Relaxed crystal structures

SrCdSnSe4 (Ama2), relaxed in r2SCAN+rVV10:
{"group": "Ama2", "cell": {"a": 10.93, "b": 10.908, "c": 6.839}, "sites": [["Sr", "4a", 0, 0, 0], ["Cd", "4b", 0.25, 0.1628, 0.4428], ["Sn", "4b", 0.25, 0.2816, 0.9926], ["Se", "4b", 0.25, 0.0807, 0.7968], ["Se", "4b", 0.25, 0.4434, 0.7353], ["Se", "8c", 0.069, 0.262, 0.2253]]}

SrSn2Se4 (Ama2), relaxed in r2SCAN+rVV10:
{"group": "Ama2", "cell": {"a": 10.511, "b": 10.438, "c": 7.488}, "sites": [["Sr", "4a", 0, 0, 0], ["Sn", "4b", 0.25, 0.1985, 0.4428], ["Sn", "4b", 0.25, 0.2838, -0.0187], ["Se", "4b", 0.25, 0.0745, 0.8073], ["Se", "4b", 0.25, 0.4688, 0.7624], ["Se", "8c", 0.0542, 0.2762, 0.18]]}

Sr2SnSe4 (Ama2), relaxed in r2SCAN+rVV10:
{"group": "Ama2", "cell": {"a": 10.461, "b": 10.677, "c": 7.548}, "sites": [["Sr", "4a", 0, 0, 0], ["Sr", "4b", 0.25, 0.1948, 0.4568], ["Sn", "4b", 0.25, 0.2761, -0.0283], ["Se", "4b", 0.25, 0.0655, 0.809], ["Se", "4b", 0.25, 0.441, 0.732], ["Se", "8c", 0.0521, 0.2753, 0.1649]]}

Sr2SnSe4 (Fd-3m), relaxed in r2SCAN+rVV10:
{"group": "Fd-3m", "origin": 2, "cell": {"a": 12.11}, "sites": [["Sn", "8a", 0.125, 0.125, 0.125], ["Sr", "16d", 0.5, 0.5, 0.5], ["Se", "32e", 0.2465, 0.2465, 0.2465]]}

Sr2SnSe4 (I-42d), relaxed in r2SCAN+rVV10:
{"group": "I-42d", "cell": {"a": 10.387, "c": 8.985}, "sites": [["Sn", "4a", 0, 0, 0], ["Sr", "8d", 0.2541, 0.25, 0.125], ["Se", "16e", 0.0419, 0.214, -0.1286]]}

SrSn2Se4 (Ama2), relaxed in r2SCAN+rVV10:
{"group": "Ama2", "cell": {"a": 10.952, "b": 7.47, "c": 10.427}, "sites": [["Sr", "4a", 0, 0, 0], ["Sn", "4b", 0.25, 0.4776, 0.1905], ["Sn", "4b", 0.25, 0.0253, 0.2838], ["Se", "4b", 0.25, 0.8546, 0.0721], ["Se", "4b", 0.25, 0.7938, 0.4603], ["Se", "8c", 0.0632, 0.2327, 0.2644]]}

Sr2SnSe4 (Ama2), relaxed in r2SCAN+rVV10:
{"group": "Ama2", "cell": {"a": 11.358, "b": 7.382, "c": 10.457}, "sites": [["Sr", "4a", 0, 0, 0], ["Sr", "4b", 0.25, 0.5253, 0.1879], ["Sn", "4b", 0.25, 0.0484, 0.2673], ["Se", "4b", 0.25, 0.8769, 0.0519], ["Se", "4b", 0.25, 0.7954, 0.4274], ["Se", "8c", 0.0646, 0.2467, 0.2546]]}

Sr4Cd3Se7 (R3), relaxed in r2SCAN+rVV10:
{"group": "R3", "cell": {"a": 11.256, "c": 10.405}, "sites": [["Sr", "3a", 0, 0, 0], ["Sr", "9b", 0.4284, 0.1393, -0.0031], ["Cd", "9b", 0.5714, 0.8643, 0.0018], ["Se", "3a", 0, 0, 0.4696], ["Se", "9b", 0.4207, 0.1565, 0.495], ["Se", "9b", 0.5778, 0.8705, 0.4986]]}

Sr5Cd2Se7 (C2/m), relaxed in r2SCAN+rVV10:
{"group": "C2/m", "cell": {"a": 18.798, "b": 4.3, "c": 10.535, "beta": 112.74}, "sites": [["Sr", "2a", 0, 0, 0], ["Sr", "4i", 0.1453, 0, 0.4345], ["Cd", "4i", 0.2857, 0, 0.8603], ["Sr", "4i", 0.4247, 0, 0.2749], ["Se", "2c", 0, 0, 0.5], ["Se", "4i", 0.154, 0, 0.947], ["Se", "4i", 0.2795, 0, 0.3379], ["Se", "4i", 0.4247, 0, 0.785]]}
